Relaxed structures from a DFT study of these cases:
- Sr4Ti3O10 (Cmce)
- Ruddlesden-Popper Sr4Ti3O10; stress-free
- perovskite SrTiO3; stress-free
- rock-salt SrO; stress-free

They can include metastable forms, forms that only their symmetry keeps from distorting, and reference structures, such as a clean host or a free molecule. Many lattices were held, and may come from another functional. Learned potentials proposed many of the starting structures, and made any amorphous part.

A crystal, started in the Ruddlesden–Popper n = 3 structure (Sr4Ti3O10), loosely relaxed in PBEsol with the lattice free:
{"group": "I4/mmm", "cell": {"a": 3.889, "c": 27.993}, "sites": [["O", "4c", 0, 0.5, 0], ["O", "4e", 0, 0, 0.2903], ["O", "4e", 0, 0, 0.4304], ["O", "8g", 0, 0.5, 0.139], ["Sr", "4e", 0, 0, 0.0685], ["Sr", "4e", 0, 0, 0.2023], ["Ti", "2b", 0, 0, 0.5], ["Ti", "4e", 0, 0, 0.3596]]}

A crystal, started in the Ruddlesden–Popper n = 3 structure (Sr4Ti3O10), relaxed in PBEsol with the lattice free:
{"group": "Cmce", "cell": {"a": 28.018, "b": 5.496, "c": 5.497}, "sites": [["O", "8d", 0.0695, 0, 0], ["O", "8d", 0.2097, 0, 0], ["O", "8f", 0, 0.2305, 0.2695], ["O", "16g", 0.1391, 0.2469, 0.7469], ["Sr", "8d", 0.0688, 0, 0.5], ["Sr", "8d", 0.2024, 0, 0.5], ["Ti", "4a", 0, 0, 0], ["Ti", "8d", 0.1404, 0, 0]]}

A crystal, started in the Ruddlesden–Popper n = 3 structure (Sr4Ti3O10), relaxed in r2SCAN+rVV10 with the lattice free:
{"group": "Cmce", "cell": {"a": 28.077, "b": 5.506, "c": 5.506}, "sites": [["O", "8d", 0.0695, 0, 0], ["O", "8d", 0.2094, 0, 0], ["O", "8f", 0, 0.2448, 0.2552], ["O", "16g", 0.1389, 0.2493, 0.7493], ["Sr", "8d", 0.0685, 0, 0.5], ["Sr", "8d", 0.2025, 0, 0.5], ["Ti", "4a", 0, 0, 0], ["Ti", "8d", 0.1401, 0, 0]]}

A crystal, started in the Ruddlesden–Popper n = 3 structure (Sr4Ti3O10), relaxed in LDA with the lattice free:
{"group": "Cmce", "cell": {"a": 27.771, "b": 5.443, "c": 5.444}, "sites": [["O", "8d", 0.0696, 0, 0], ["O", "8d", 0.2099, 0, 0], ["O", "8f", 0, 0.2259, 0.2741], ["O", "16g", 0.1391, 0.2458, 0.7458], ["Sr", "8d", 0.069, 0, 0.5], ["Sr", "8d", 0.2025, 0, 0.5], ["Ti", "4a", 0, 0, 0], ["Ti", "8d", 0.1404, 0, 0]]}
